Relaxed structures: Ba5Pd2Bi

One point defect at a time was put into Ba5Pd2Bi: Bi-on-Pd antisite; Ba vacancy (14-fold site); Pd interstitial. The perfect cell has 32 atoms. Its lattice was held, and the atoms relaxed.

Ba5Pd2Bi (Fmmm), relaxed in r2SCAN:
{"group": "Fmmm", "cell": {"a": 12.504, "b": 12.504, "c": 15.606}, "sites": [["Ba", "8e", 0.25, 0.25, 0], ["Ba", "16m", 0, 0.166, 0.1361], ["Ba", "16n", 0.1658, 0, 0.3639], ["Bi", "8f", 0.25, 0.25, 0.25], ["Pd", "8g", 0.124, 0, 0], ["Pd", "8h", 0, 0.1244, 0.5]]}

Ba5Pd2Bi (Fmmm), relaxed in PBEsol:
{"group": "Fmmm", "cell": {"a": 12.246, "b": 12.246, "c": 15.316}, "sites": [["Ba", "8e", 0.25, 0.25, 0], ["Ba", "16m", 0, 0.1659, 0.1359], ["Ba", "16n", 0.1658, 0, 0.3641], ["Bi", "8f", 0.25, 0.25, 0.25], ["Pd", "8g", 0.1238, 0, 0], ["Pd", "8h", 0, 0.1241, 0.5]]}

A neutral Bi-on-Pd antisite in Ba5Pd2Bi (Fmmm), 32-atom cell, relaxed in r2SCAN:
{"group": "Cmm2", "cell": {"a": 12.504, "b": 15.606, "c": 12.504}, "sites": [["Ba", "4d", 0.2387, 0, 0.9969], ["Ba", "4d", 0.2485, 0.5, 0.5098], ["Ba", "4e", 0, 0.1339, 0.4194], ["Ba", "4e", 0, 0.1428, 0.0859], ["Ba", "4e", 0, 0.3615, 0.898], ["Ba", "4e", 0, 0.363, 0.5773], ["Ba", "8f", 0.1648, 0.1375, 0.7492], ["Ba", "8f", 0.1725, 0.3638, 0.2569], ["Bi", "2b", 0, 0.5, 0.1162], ["Bi", "4c", 0.25, 0.25, 0.0017], ["Bi", "4c", 0.25, 0.25, 0.5027], ["Pd", "2a", 0, 0, 0.6282], ["Pd", "2a", 0, 0, 0.8702], ["Pd", "2b", 0, 0.5, 0.3842], ["Pd", "4d", 0.1194, 0, 0.2494], ["Pd", "4d", 0.1278, 0.5, 0.7474]]}

A neutral Bi-on-Pd antisite in Ba5Pd2Bi (Fmmm), 32-atom cell, relaxed in PBEsol:
{"group": "Cmm2", "cell": {"a": 12.246, "b": 15.316, "c": 12.246}, "sites": [["Ba", "4d", 0.2392, 0, 0.9959], ["Ba", "4d", 0.2488, 0.5, 0.5085], ["Ba", "4e", 0, 0.134, 0.4202], ["Ba", "4e", 0, 0.1418, 0.087], ["Ba", "4e", 0, 0.3593, 0.8985], ["Ba", "4e", 0, 0.3638, 0.5774], ["Ba", "8f", 0.1651, 0.1373, 0.7492], ["Ba", "8f", 0.174, 0.3632, 0.257], ["Bi", "2b", 0, 0.5, 0.1179], ["Bi", "4c", 0.25, 0.25, 0.0017], ["Bi", "4c", 0.25, 0.25, 0.5033], ["Pd", "2a", 0, 0, 0.6291], ["Pd", "2a", 0, 0, 0.8715], ["Pd", "2b", 0, 0.5, 0.3758], ["Pd", "4d", 0.1205, 0, 0.2506], ["Pd", "4d", 0.1247, 0.5, 0.7471]]}

A neutral Ba vacancy (14-fold site) in Ba5Pd2Bi (Fmmm), 32-atom cell, relaxed in r2SCAN:
{"group": "C2/m", "cell": {"a": 12.504, "b": 15.606, "c": 12.504, "beta": 90.0}, "sites": [["Ba", "2b", 0, 0.5, 0], ["Ba", "2c", 0, 0, 0.5], ["Ba", "2d", 0, 0.5, 0.5], ["Ba", "8j", 0.075, 0.1299, 0.7668], ["Ba", "8j", 0.0808, 0.3632, 0.2516], ["Ba", "8j", 0.2318, 0.1289, 0.0726], ["Ba", "8j", 0.2497, 0.3622, 0.5831], ["Bi", "4g", 0, 0.2629, 0], ["Bi", "4h", 0, 0.2475, 0.5], ["Pd", "4i", 0.1294, 0.5, 0.748], ["Pd", "4i", 0.1378, 0, 0.2637], ["Pd", "4i", 0.2375, 0.5, 0.1411], ["Pd", "4i", 0.2498, 0, 0.6263]]}

A neutral Ba vacancy (14-fold site) in Ba5Pd2Bi (Fmmm), 32-atom cell, relaxed in PBEsol:
{"group": "C2/m", "cell": {"a": 12.246, "b": 15.316, "c": 12.246, "beta": 90.0}, "sites": [["Ba", "2b", 0, 0.5, 0], ["Ba", "2c", 0, 0, 0.5], ["Ba", "2d", 0, 0.5, 0.5], ["Ba", "8j", 0.0756, 0.1296, 0.7662], ["Ba", "8j", 0.0814, 0.3634, 0.2521], ["Ba", "8j", 0.2323, 0.1285, 0.0734], ["Ba", "8j", 0.2493, 0.3624, 0.5834], ["Bi", "4g", 0, 0.2623, 0], ["Bi", "4h", 0, 0.2469, 0.5], ["Pd", "4i", 0.128, 0.5, 0.7488], ["Pd", "4i", 0.1361, 0, 0.2635], ["Pd", "4i", 0.2373, 0.5, 0.1393], ["Pd", "4i", 0.2496, 0, 0.6251]]}

A neutral Pd interstitial in Ba5Pd2Bi (Fmmm), 32-atom cell, relaxed in r2SCAN:
33
Lattice="-4.421 4.421 7.803 4.421 -4.421 7.803 8.8419 8.8419 0" pbc="T T T"
Ba 5.876 7.387 2.062
Ba 3.028 1.392 2.365
Bi 4.459 4.458 3.835
Bi 8.805 8.804 3.835
Ba 0.996 3.425 5.159
Ba 2.996 -1.619 5.651
Ba 6.04 1.425 5.651
Pd 2.955 1.466 5.687
Ba 7.334 5.929 5.665
Ba 2.98 7.418 5.658
Ba 5.844 10.283 5.658
Ba 0.3 0.308 7.477
Ba 4.113 4.121 7.477
Pd 7.781 3.361 7.731
Pd 9.902 5.482 7.731
Pd -1.019 3.354 7.786
Pd 1.067 5.44 7.786
Pd 5.453 7.81 7.761
Pd 3.329 9.934 7.803
Pd 5.576 -1.155 7.922
Ba -4.335 4.363 7.914
Ba 0.057 8.756 7.914
Pd 3.58 0.841 8.192
Ba 7.291 5.972 9.759
Ba 2.802 -1.62 9.891
Ba 6.041 1.619 9.891
Ba 3.02 7.279 9.884
Ba 5.983 10.243 9.884
Ba 1.579 2.842 9.966
Bi 0.069 -0.031 11.7
Bi 4.452 4.352 11.7
Ba 5.926 7.337 13.47
Ba 2.818 1.603 13.647

A neutral Pd interstitial in Ba5Pd2Bi (Fmmm), 32-atom cell, relaxed in PBEsol:
33
Lattice="-4.3297 4.3297 7.6578 4.3297 -4.3297 7.6578 8.6594 8.6594 0" pbc="T T T"
Ba 5.762 7.227 2.058
Ba 2.979 1.351 2.257
Bi 0.03 -0.016 3.805
Bi 4.345 4.3 3.805
Ba 0.909 3.421 5.098
Pd 2.851 1.478 5.442
Ba 2.943 -1.58 5.554
Ba 5.91 1.387 5.554
Ba 7.202 5.787 5.568
Ba 2.92 7.247 5.565
Ba 5.742 10.069 5.565
Ba 0.274 0.261 7.363
Ba 4.069 4.056 7.363
Pd -1.043 3.274 7.643
Pd 7.638 3.269 7.608
Pd 1.055 5.372 7.643
Pd 9.72 5.351 7.608
Pd 5.366 7.623 7.617
Pd 3.26 9.729 7.675
Pd 5.448 -1.118 7.788
Ba -4.264 4.267 7.764
Ba 0.062 8.594 7.764
Pd 3.471 0.858 7.949
Ba 7.158 5.831 9.593
Ba 2.778 -1.58 9.708
Ba 5.91 1.552 9.708
Ba 1.538 2.792 9.738
Ba 2.959 7.135 9.709
Ba 5.854 10.031 9.709
Bi 0.078 -0.036 11.472
Bi 4.365 4.252 11.472
Ba 5.807 7.182 13.226
Ba 2.72 1.61 13.383
